Relaxed surfaces of Hf3Zr2N4 (C2/m)

Miller indices refer to the conventional cell with roughly a = 10.7 Å, b = 3.2 Å, c = 7.9 Å, beta = 119.2°. A slab's termination, or an adsorbate's site, needn't be the most stable one. Unless it was free, the lattice is the bulk crystal's, which may come from another functional.

A (101) slab (15 Hf, 20 N and 10 Zr atoms), relaxed in r2SCAN:
45
Lattice="3.2033 0 0 0 16.0647 0 0 0 24.2942" pbc="T T F"
N 0 16.023 7.411
N 0 6.566 7.539
N 0 12.841 7.455
Zr 1.602 1.476 7.64
Zr 1.602 4.948 7.644
N 0 9.708 7.614
Hf 1.602 14.472 7.63
Hf 1.602 8.1 7.706
Hf 1.602 11.352 7.71
Zr 0 0.081 9.848
Hf 0 3.23 9.82
N 1.602 8.083 9.788
N 1.602 11.275 9.813
N 1.602 1.689 9.901
N 1.602 4.892 9.859
Hf 0 6.488 9.888
Hf 0 9.728 9.918
Zr 0 12.903 9.902
Hf 1.602 4.861 12.037
Hf 1.602 1.684 12.147
N 0 3.267 12.078
N 0 6.407 12.104
Zr 1.602 8.048 12.142
N 0 0.102 12.216
Zr 1.602 11.386 12.152
N 0 13.026 12.19
Hf 1.602 14.573 12.257
N 1.602 1.68 14.393
Zr 0 3.288 14.447
Zr 0 6.53 14.393
Hf 0 9.705 14.377
Hf 0 12.946 14.406
N 1.602 14.541 14.435
Hf 0 0.138 14.474
N 1.602 8.158 14.481
N 1.602 11.351 14.507
Hf 1.602 8.081 16.584
Hf 1.602 11.333 16.588
Zr 1.602 1.892 16.654
Hf 1.602 4.962 16.665
N 0 9.725 16.68
Zr 1.602 14.486 16.65
N 0 6.592 16.839
N 0 12.868 16.756
N 0 3.411 16.883

A (201) slab (12 Hf, 16 N and 8 Zr atoms), relaxed in r2SCAN:
36
Lattice="3.2033 0 0 1.6017 11.502 0 0 0 27.0958" pbc="T T F"
Zr 1.602 9.094 7.639
N 3.203 7.583 7.682
Hf 1.602 6.136 8.22
N 3.203 4.522 8.36
Hf 1.602 3.114 8.878
N 3.203 1.503 9.103
Hf 3.203 11.448 9.336
N 1.602 9.904 9.699
Zr 3.203 8.267 10.026
Zr 3.203 5.039 10.739
N 1.602 3.436 10.963
Hf 3.203 1.925 11.349
N 1.602 0.312 11.511
Hf 1.602 10.303 11.907
N 3.203 8.739 12.304
Hf 1.602 7.137 12.656
N 3.203 5.651 12.97
Zr 1.602 4.046 13.209
Zr 1.602 0.775 13.887
N 1.602 10.673 14.126
Hf 3.203 9.187 14.44
N 1.602 7.584 14.792
Hf 3.203 6.021 15.189
N 1.602 4.51 15.585
Hf 3.203 2.897 15.747
N 1.602 1.386 16.133
Zr 1.602 11.285 16.357
Zr 1.602 8.057 17.07
N 3.203 6.419 17.397
Hf 1.602 4.876 17.76
N 3.203 3.319 17.992
Hf 1.602 1.708 18.218
N 3.203 0.3 18.736
Hf 3.203 10.187 18.876
N 1.602 8.741 19.414
Zr 3.203 7.23 19.457

A (001) slab (6 Hf, 8 N and 4 Zr atoms), relaxed in r2SCAN:
18
Lattice="3.2033 0 0 -1.6017 5.3133 0 0 0 27.4674" pbc="T T F"
Zr 0 4.854 7.69
N 0 0.961 8.253
Hf 1.602 2.341 8.884
N 0 3.863 9.623
Hf 1.602 5.306 10.349
N 1.602 1.469 10.916
Hf 0 2.924 11.619
N 1.602 4.304 12.326
Zr 1.603 0.444 13.027
Zr 1.601 3.422 14.44
N 0 4.876 15.142
Hf 0 0.943 15.848
N 1.602 2.397 16.551
Hf 0 3.874 17.118
N 0 0.004 17.844
Hf 1.602 1.526 18.583
N 0 2.905 19.214
Zr 1.602 4.326 19.777
